Relaxed structures: R-3m LaCuO2(01-12) on I-42m Cu2CdSiTe4(103)

6 cells of LaCuO2(01-12) on 2 of Cu2CdSiTe4(103), with [2-1-10] along [3-1-1]; the film is strained by +0.0% and −4.1% in the plane and +2.3% along its normal. The learned potential PET-MAD placed the film on the substrate, for up to three pairs of terminations. DFT then relaxed up to 6 Å on each side of the interface, with the rest of the substrate held and the rest of the film rigid, and the same atoms of each slab alone.

The interface (14 Cd, 64 Cu, 36 La, 72 O, 14 Si and 56 Te atoms), relaxed in r2SCAN+rVV10:
256
Lattice="3.0596 10.9083 0 -12.2386 0 0 0 0 53.76" pbc="T T F"
Te -4.255 9.745 6.613
Te 1.864 9.745 6.613
Te -10.162 5.225 7.023
Te -4.043 5.225 7.023
Cu -9.074 0.31 7.408
Cu -2.955 0.31 7.408
Cd -5.508 7.434 7.743
Cd 0.612 7.434 7.743
Te -11.035 1.507 8.188
Te -4.915 1.507 8.188
Cu -5.637 4.099 8.486
Cu 0.483 4.099 8.486
Si -9.108 10.191 8.742
Si -2.989 10.191 8.742
Te -7.804 8.062 9.305
Te -1.684 8.062 9.305
Cu -9.462 5.985 9.358
Cu -3.343 5.985 9.358
Te -7.613 4.168 9.994
Te -1.494 4.168 9.994
Cd -9.176 1.815 10.34
Cd -3.056 1.815 10.34
Te -4.464 10.467 10.822
Te 1.655 10.467 10.822
Cu -6.14 8.546 11.186
Cu -0.02 8.546 11.186
Te -4.71 6.438 11.486
Te 1.41 6.438 11.486
Si -6.119 4.405 12.037
Si 0 4.405 12.037
Te -10.834 2.363 12.616
Te -4.714 2.363 12.616
Cu -6.119 0.238 12.863
Cu 0 0.238 12.863
Te -7.524 9.231 13.245
Te -1.405 9.231 13.245
Cd -9.179 6.979 13.69
Cd -3.06 6.979 13.69
Te -7.524 4.727 14.134
Te -1.405 4.727 14.134
Cu -9.179 2.813 14.516
Cu -3.06 2.813 14.516
Te -7.774 0.688 14.763
Te -1.655 0.688 14.763
Si -6.119 9.554 15.343
Si 0 9.554 15.343
Te -4.714 7.512 15.923
Te 1.405 7.512 15.923
Cu -6.119 5.387 16.169
Cu 0 5.387 16.169
Te -10.584 3.472 16.551
Te -4.465 3.472 16.551
Cd -6.119 1.22 16.996
Cd 0 1.22 16.996
Te -7.524 9.876 17.441
Te -1.405 9.876 17.441
Cu -9.179 7.962 17.823
Cu -3.06 7.962 17.823
Te -7.774 5.837 18.07
Te -1.655 5.837 18.07
Si -9.179 3.795 18.649
Si -3.06 3.795 18.649
Te -7.774 1.753 19.229
Te -1.655 1.753 19.229
Cu -6.119 10.536 19.476
Cu 0 10.536 19.476
Te -4.465 8.621 19.858
Te 1.655 8.621 19.858
Cd -6.119 6.369 20.302
Cd 0 6.369 20.302
Te -10.584 4.117 20.747
Te -4.465 4.117 20.747
Cu -6.119 2.202 21.129
Cu 0 2.202 21.129
Te -10.834 0.077 21.376
Te -4.714 0.077 21.376
Si -9.179 8.944 21.956
Si -3.06 8.944 21.956
Te -7.774 6.902 22.535
Te -1.655 6.902 22.535
Cu -9.179 4.777 22.782
Cu -3.06 4.777 22.782
Te -7.524 2.862 23.164
Te -1.405 2.862 23.164
Cd -9.186 0.635 23.586
Cd -3.163 0.69 23.691
Te 1.578 9.321 23.996
Te -4.469 9.321 24.051
Cu -6.102 7.392 24.399
Cu -0.029 7.386 24.442
Te -4.738 5.244 24.613
Te 1.377 5.255 24.622
Si -6.159 3.227 25.316
Si 0.003 3.209 25.26
Te -10.853 1.138 25.812
Te -4.681 1.262 26.043
Cu -9.298 9.997 26.023
Cu -3.19 10.129 26.125
Te -7.661 8.07 26.302
Te -1.453 8.275 26.386
Cd -2.746 5.78 26.582
Cd -9.13 5.71 26.795
Cu -8.812 1.418 27.216
Te -1.234 3.573 27.422
Te -7.473 3.519 27.476
Cu -2.971 1.751 27.941
Te 1.573 10.531 28.105
Te -4.716 10.244 28.192
Si -6.277 8.229 28.381
Si -0.003 8.625 28.436
Te -4.87 6.174 28.452
Te 1.029 6.359 28.652
O -7.233 8.167 29.752
O -0.868 9.015 29.819
O -3.17 2.233 29.959
O -8.589 4.06 30.433
O -9.737 0.544 30.74
La -4.711 0.693 30.831
Cu -1.622 1.773 30.802
O -2.031 5.875 30.753
La -2.924 7.936 30.815
La -10.417 2.72 30.858
La -3.721 4.352 30.906
Cu 0.615 8.617 30.945
La -8.467 10.089 30.872
Cu -7.06 3.375 31.03
La -9.04 6.193 31.043
Cu -6.049 7.445 31.011
Cu -5.058 10.825 31.209
Cu -0.373 5.472 31.283
O -0.098 1.296 31.619
O -5.478 2.757 31.596
O -3.392 10.203 31.607
O 1.3 4.932 31.725
O 2.244 8.368 31.675
O -4.698 6.608 31.832
O -4.436 0.644 33.158
O -10.105 2.567 33.224
O -3.48 4.268 33.25
O -2.436 7.981 33.169
O -8.062 9.869 33.218
O -8.984 6.214 33.392
Cu -8.555 1.966 33.927
Cu -0.875 7.441 33.884
Cu -6.497 9.277 33.905
Cu -2.921 0.131 33.953
La -11.859 1.119 34.036
La -5.242 2.83 34.034
Cu -1.918 3.779 33.982
La -3.206 10.125 34.011
La -10.825 4.74 34.07
Cu -7.466 5.606 34.096
La -4.133 6.48 34.085
La -9.807 8.379 34.069
O -7.047 1.404 34.736
O -5.005 8.687 34.733
O -0.396 3.278 34.776
O -5.942 5.005 34.783
O 0.61 6.93 34.758
O 1.648 10.555 34.773
O -11.66 1.006 36.483
O -5.031 2.824 36.483
O -10.64 4.642 36.483
O -4.011 6.46 36.483
O -9.621 8.278 36.483
O -2.991 10.096 36.483
Cu -10.116 0.475 37.206
La -6.802 1.384 37.206
Cu -3.486 2.293 37.206
La -0.172 3.202 37.206
Cu -9.096 4.112 37.206
La -5.782 5.02 37.206
Cu -2.467 5.93 37.206
La 0.848 6.838 37.206
Cu -8.076 7.748 37.206
La -4.762 8.656 37.206
Cu -1.447 9.566 37.206
La 1.867 10.474 37.206
O -1.941 1.76 37.927
O -7.551 3.578 37.927
O -0.922 5.396 37.927
O -6.531 7.214 37.927
O 0.098 9.032 37.927
O -5.511 10.85 37.927
O -6.665 1.37 39.643
O -0.035 3.188 39.643
O -5.645 5.006 39.643
O 0.984 6.824 39.643
O -4.625 8.642 39.643
O 2.004 10.46 39.643
Cu -5.12 0.84 40.366
La -1.806 1.748 40.366
Cu -10.729 2.658 40.366
La -7.415 3.566 40.366
Cu -4.1 4.476 40.366
La -0.786 5.384 40.366
Cu -9.71 6.294 40.366
La -6.395 7.202 40.366
Cu -3.08 8.112 40.366
La 0.234 9.02 40.366
Cu -8.69 9.93 40.366
La -5.375 10.838 40.366
O -3.575 0.306 41.087
O -9.184 2.124 41.087
O -2.555 3.942 41.087
O -8.164 5.76 41.087
O -1.535 7.578 41.087
O -7.145 9.396 41.087
O -1.632 1.714 42.783
O -7.241 3.532 42.783
O -0.612 5.35 42.783
O -6.221 7.168 42.783
O 0.408 8.986 42.783
O -5.201 10.804 42.783
La -3.402 0.249 43.516
Cu -0.101 1.158 43.526
La -9.011 2.067 43.516
Cu -5.71 2.976 43.526
La -2.382 3.885 43.516
Cu 0.919 4.794 43.526
La -7.991 5.703 43.516
Cu -4.69 6.612 43.526
La -1.362 7.521 43.516
Cu 1.939 8.431 43.526
La -6.971 9.339 43.516
Cu -3.671 10.248 43.526
O -10.802 0.606 44.266
O -4.173 2.425 44.266
O -9.783 4.242 44.266
O -3.153 6.061 44.266
O -8.763 7.879 44.266
O -2.133 9.697 44.266
O -3.212 0.2 45.896
O -8.821 2.018 45.896
O -2.192 3.836 45.896
O -7.801 5.654 45.896
O -1.172 7.472 45.896
O -6.781 9.29 45.896
Cu -7.246 1.434 46.499
Cu -0.617 3.252 46.499
Cu -6.226 5.07 46.499
Cu 0.403 6.888 46.499
Cu -5.206 8.706 46.499
Cu 1.423 10.524 46.499
La -10.677 0.579 46.616
La -4.048 2.397 46.616
La -9.657 4.215 46.616
La -3.028 6.033 46.616
La -8.637 7.851 46.616
La -2.008 9.669 46.616
O -5.699 0.894 47.192
O -11.308 2.712 47.192
O -4.679 4.53 47.192
O -10.288 6.348 47.192
O -3.659 8.166 47.192
O -9.268 9.984 47.192

The strained slab of R-3m LaCuO2(01-12) alone (36 Cu, 36 La and 72 O atoms), relaxed in r2SCAN+rVV10:
144
Lattice="3.0596 10.9083 0 -12.2386 0 0 0 0 30.24" pbc="T T F"
O -9.668 0.467 6.671
O -3.037 2.285 6.668
O -8.648 4.098 6.672
O -2.018 5.921 6.669
O -7.625 7.737 6.669
O -0.996 9.555 6.671
La -4.683 0.78 7.284
La -10.3 2.599 7.28
La -3.665 4.417 7.282
La -9.272 6.233 7.284
La -2.647 8.054 7.282
La -8.254 9.87 7.284
Cu -1.493 1.737 7.359
Cu -7.103 3.552 7.361
Cu -0.473 5.376 7.359
Cu -6.081 7.192 7.36
Cu 0.549 9.008 7.361
Cu -5.062 10.831 7.36
O 0.074 1.159 7.978
O -5.532 2.979 7.977
O 1.096 4.801 7.977
O -4.512 6.616 7.979
O 2.118 8.432 7.977
O -3.493 10.254 7.976
O -4.538 0.745 9.632
O -10.148 2.563 9.628
O -3.517 4.38 9.63
O -9.126 6.198 9.632
O -2.497 8.02 9.63
O -8.107 9.834 9.632
Cu -3.006 0.187 10.361
La 0.288 1.105 10.381
Cu -8.616 2.006 10.357
La -5.322 2.924 10.381
Cu -1.985 3.822 10.36
La 1.308 4.741 10.381
Cu -7.594 5.642 10.361
La -4.298 6.559 10.382
Cu -0.965 7.461 10.359
La 2.327 8.377 10.381
Cu -6.575 9.276 10.36
La -3.284 10.197 10.38
O -7.097 1.459 11.112
O -0.466 3.275 11.113
O -6.074 5.094 11.113
O 0.553 6.911 11.112
O -5.055 8.729 11.113
O 1.574 10.547 11.113
O -11.754 1.04 12.822
O -5.125 2.859 12.822
O -10.735 4.677 12.822
O -4.105 6.495 12.822
O -9.715 8.313 12.822
O -3.085 10.131 12.822
Cu -10.21 0.51 13.545
La -6.896 1.419 13.545
Cu -3.581 2.329 13.545
La -0.266 3.237 13.545
Cu -9.19 4.147 13.545
La -5.876 5.055 13.545
Cu -2.561 5.965 13.545
La 0.753 6.873 13.545
Cu -8.17 7.783 13.545
La -4.856 8.691 13.545
Cu -1.541 9.601 13.545
La 1.773 10.509 13.545
O -2.036 1.795 14.265
O -7.645 3.613 14.265
O -1.016 5.431 14.265
O -6.625 7.249 14.265
O 0.004 9.067 14.265
O -5.605 10.885 14.265
O -6.759 1.405 15.982
O -0.13 3.223 15.982
O -5.739 5.041 15.982
O 0.89 6.859 15.982
O -4.719 8.677 15.982
O 1.91 10.495 15.982
Cu -5.214 0.875 16.705
La -1.9 1.783 16.705
Cu -10.824 2.693 16.705
La -7.509 3.601 16.705
Cu -4.194 4.511 16.705
La -0.88 5.419 16.705
Cu -9.804 6.329 16.705
La -6.489 7.237 16.705
Cu -3.175 8.147 16.705
La 0.14 9.055 16.705
Cu -8.784 9.965 16.705
La -5.47 10.873 16.705
O -3.669 0.341 17.426
O -9.278 2.159 17.426
O -2.649 3.977 17.426
O -8.259 5.795 17.426
O -1.629 7.613 17.426
O -7.239 9.431 17.426
O -1.726 1.749 19.122
O -7.335 3.567 19.122
O -0.706 5.385 19.122
O -6.315 7.203 19.122
O 0.314 9.021 19.122
O -5.295 10.839 19.122
La -3.496 0.284 19.855
Cu -0.195 1.193 19.865
La -9.105 2.102 19.855
Cu -5.804 3.011 19.865
La -2.476 3.92 19.855
Cu 0.825 4.829 19.865
La -8.085 5.738 19.855
Cu -4.785 6.647 19.865
La -1.456 7.556 19.855
Cu 1.845 8.466 19.865
La -7.065 9.374 19.855
Cu -3.765 10.284 19.865
O -10.896 0.641 20.605
O -4.267 2.459 20.605
O -9.877 4.277 20.605
O -3.247 6.096 20.605
O -8.857 7.914 20.605
O -2.227 9.732 20.605
O -3.306 0.235 22.235
O -8.915 2.053 22.235
O -2.286 3.871 22.235
O -7.895 5.689 22.235
O -1.266 7.507 22.235
O -6.875 9.325 22.235
Cu -7.34 1.469 22.837
Cu -0.711 3.287 22.837
Cu -6.32 5.105 22.837
Cu 0.309 6.923 22.837
Cu -5.301 8.741 22.837
Cu 1.329 10.559 22.837
La -10.771 0.614 22.955
La -4.142 2.432 22.955
La -9.752 4.25 22.955
La -3.122 6.068 22.955
La -8.732 7.886 22.955
La -2.102 9.704 22.955
O -5.793 0.929 23.531
O -11.402 2.747 23.531
O -4.773 4.565 23.531
O -10.382 6.383 23.531
O -3.753 8.201 23.531
O -9.362 10.019 23.531

The interface (14 Cd, 64 Cu, 36 La, 72 O, 14 Si and 56 Te atoms), relaxed in r2SCAN+rVV10:
256
Lattice="3.0596 10.9083 0 -12.2386 0 0 0 0 56" pbc="T T F"
Te -10.913 1.288 7.517
Te -4.794 1.288 7.517
Te -7.666 8.078 8.313
Te -1.546 8.078 8.313
Si -8.716 10.256 8.637
Si -2.596 10.256 8.637
Te -7.35 4.119 9.144
Te -1.23 4.119 9.144
Cu -8.761 6.166 9.529
Cu -2.642 6.166 9.529
Cd -9.113 1.987 9.608
Cd -2.994 1.987 9.608
Te -4.55 10.469 10.148
Te 1.569 10.469 10.148
Cu -6.269 8.532 10.428
Cu -0.149 8.532 10.428
Te -4.766 6.479 10.793
Te 1.353 6.479 10.793
Si -6.117 4.386 11.315
Si 0.002 4.386 11.315
Te -10.809 2.363 11.882
Te -4.689 2.363 11.882
Cu -6.13 0.261 12.136
Cu -0.011 0.261 12.136
Te -7.55 9.24 12.543
Te -1.43 9.24 12.543
Cd -9.179 6.979 12.975
Cd -3.06 6.979 12.975
Te -7.524 4.727 13.419
Te -1.405 4.727 13.419
Cu -9.179 2.813 13.801
Cu -3.06 2.813 13.801
Te -7.774 0.688 14.048
Te -1.655 0.688 14.048
Si -6.119 9.554 14.628
Si 0 9.554 14.628
Te -4.714 7.512 15.207
Te 1.405 7.512 15.207
Cu -6.119 5.387 15.454
Cu 0 5.387 15.454
Te -10.584 3.472 15.836
Te -4.465 3.472 15.836
Cd -6.119 1.22 16.281
Cd 0 1.22 16.281
Te -7.524 9.876 16.726
Te -1.405 9.876 16.726
Cu -9.179 7.962 17.108
Cu -3.06 7.962 17.108
Te -7.774 5.837 17.354
Te -1.655 5.837 17.354
Si -9.179 3.795 17.934
Si -3.06 3.795 17.934
Te -7.774 1.753 18.514
Te -1.655 1.753 18.514
Cu -6.119 10.536 18.761
Cu 0 10.536 18.761
Te -4.465 8.621 19.142
Te 1.655 8.621 19.142
Cd -6.119 6.369 19.587
Cd 0 6.369 19.587
Te -10.584 4.117 20.032
Te -4.465 4.117 20.032
Cu -6.119 2.202 20.414
Cu 0 2.202 20.414
Te -10.834 0.077 20.661
Te -4.714 0.077 20.661
Si -9.179 8.944 21.241
Si -3.06 8.944 21.241
Te -7.774 6.902 21.82
Te -1.655 6.902 21.82
Cu -9.179 4.777 22.067
Cu -3.06 4.777 22.067
Te -7.524 2.862 22.449
Te -1.405 2.862 22.449
Cd -9.179 0.61 22.894
Cd -3.06 0.61 22.894
Te -4.465 9.266 23.338
Te 1.655 9.266 23.338
Cu -6.119 7.351 23.72
Cu 0 7.351 23.72
Te -4.714 5.227 23.967
Te 1.405 5.227 23.967
Si -6.119 3.185 24.547
Si 0 3.185 24.547
Te -4.728 1.142 25.123
Te -10.81 1.164 25.129
Cu -9.21 9.992 25.373
Cu -3.134 9.968 25.428
Te -1.459 8.038 25.672
Te -7.565 8.051 25.666
Cd -9.131 5.75 26.17
Cd -3.056 5.77 26.22
Te -1.453 3.459 26.629
Te -7.546 3.462 26.666
Cu -9.303 1.594 27.142
Cu -3.199 1.603 27.1
Te 1.369 10.427 27.265
Te -4.729 10.432 27.386
Si -6.17 8.334 27.748
Si -0.008 8.322 27.718
Cu 0.436 3.821 28.235
Cu -5.663 3.921 28.252
Te 1.318 6.213 28.32
Te -4.799 6.306 28.435
Cd -0.031 0.297 29.446
Te -10.273 2.246 29.405
Te -4.037 2.414 29.373
Cd -5.933 0.377 29.487
Te -1.504 8.692 29.721
Te -7.706 8.757 29.731
Cu -9.745 7.38 30.246
Cu -3.896 7.864 30.156
O -6.805 1.187 31.464
O 2.03 10.857 31.464
O -5.765 5.049 31.669
O 1.149 7.098 31.703
O -4.617 8.752 31.719
O -0.14 3.472 31.886
La -5.638 10.89 32.129
La -1.912 2.059 32.189
La -7.358 3.51 32.181
La -0.735 5.629 32.2
Cu -5.256 0.772 32.33
La -6.351 7.165 32.295
Cu -8.781 10.148 32.347
Cu -4.169 4.671 32.352
La 0.425 9.248 32.354
Cu -10.806 2.837 32.471
Cu -9.672 6.344 32.494
Cu -3.05 8.348 32.535
O -3.621 0.436 33.005
O -9.21 2.169 32.998
O -2.573 4.244 33.015
O -8.132 5.664 33.044
O -1.42 7.824 33.079
O -7.314 9.405 33.073
O -1.538 1.829 34.546
O -7.099 3.479 34.539
O -5.127 10.811 34.478
O -0.426 5.5 34.551
O -6.082 7.197 34.638
O 0.597 9.164 34.708
Cu -3.568 10.291 35.224
Cu 0.007 1.246 35.277
Cu -5.553 3.03 35.31
Cu 1.105 4.889 35.269
Cu -4.518 6.687 35.345
La -3.333 0.401 35.395
La -8.913 2.087 35.361
La -2.19 4.013 35.386
La -7.822 5.687 35.412
La -1.195 7.646 35.421
Cu 2.108 8.505 35.4
La -6.864 9.377 35.399
O -10.735 0.666 36.096
O -4.027 2.586 36.122
O -9.659 4.284 36.096
O -2.991 6.168 36.115
O -8.626 7.872 36.119
O -2.066 9.819 36.099
O -3.084 0.263 37.83
O -8.694 2.081 37.83
O -2.064 3.899 37.83
O -7.674 5.717 37.83
O -1.045 7.535 37.83
O -6.654 9.353 37.83
La -10.464 0.641 38.553
Cu -7.149 1.551 38.553
La -3.835 2.459 38.553
Cu -0.52 3.369 38.553
La -9.444 4.277 38.553
Cu -6.129 5.187 38.553
La -2.815 6.095 38.553
Cu 0.5 7.005 38.553
La -8.424 7.913 38.553
Cu -5.109 8.823 38.553
La -1.795 9.731 38.553
Cu 1.52 10.641 38.553
O -5.604 1.017 39.274
O -11.213 2.835 39.274
O -4.584 4.653 39.274
O -10.193 6.471 39.274
O -3.564 8.289 39.274
O -9.174 10.107 39.274
O -10.327 0.627 40.99
O -3.698 2.445 40.99
O -9.307 4.263 40.99
O -2.678 6.081 40.99
O -8.287 7.899 40.99
O -1.658 9.717 40.99
Cu -8.783 0.097 41.713
La -5.468 1.005 41.714
Cu -2.153 1.915 41.713
La -11.078 2.823 41.714
Cu -7.763 3.733 41.713
La -4.449 4.641 41.714
Cu -1.133 5.551 41.713
La -10.058 6.459 41.714
Cu -6.743 7.369 41.713
La -3.429 8.277 41.714
Cu -0.114 9.187 41.713
La -9.038 10.095 41.714
O -0.608 1.381 42.434
O -6.218 3.199 42.434
O 0.412 5.017 42.434
O -5.198 6.835 42.434
O 1.431 8.653 42.434
O -4.178 10.471 42.434
O -5.294 0.971 44.13
O -10.903 2.789 44.13
O -4.274 4.607 44.13
O -9.884 6.425 44.13
O -3.254 8.243 44.13
O -8.864 10.061 44.13
Cu -3.764 0.415 44.873
La -0.435 1.324 44.864
Cu -9.373 2.233 44.873
La -6.044 3.142 44.864
Cu -2.744 4.051 44.873
La 0.585 4.96 44.864
Cu -8.353 5.87 44.873
La -5.024 6.778 44.864
Cu -1.724 7.688 44.873
La 1.605 8.596 44.864
Cu -7.333 9.506 44.873
La -4.004 10.414 44.864
O -7.836 1.681 45.614
O -1.206 3.5 45.614
O -6.816 5.318 45.614
O -0.186 7.136 45.614
O -5.796 8.954 45.614
O 0.833 10.772 45.614
O -0.245 1.275 47.243
O -5.854 3.093 47.243
O 0.775 4.911 47.243
O -4.834 6.729 47.243
O 1.795 8.547 47.243
O -3.814 10.365 47.243
Cu -10.909 0.691 47.846
Cu -4.28 2.509 47.846
Cu -9.889 4.327 47.846
Cu -3.26 6.145 47.846
Cu -8.869 7.963 47.846
Cu -2.24 9.781 47.846
La -7.711 1.654 47.963
La -1.081 3.472 47.963
La -6.691 5.29 47.963
La -0.061 7.108 47.963
La -5.671 8.926 47.963
La 0.958 10.744 47.963
O -9.361 0.151 48.54
O -2.732 1.969 48.54
O -8.341 3.787 48.54
O -1.712 5.605 48.54
O -7.321 7.423 48.54
O -0.692 9.242 48.54
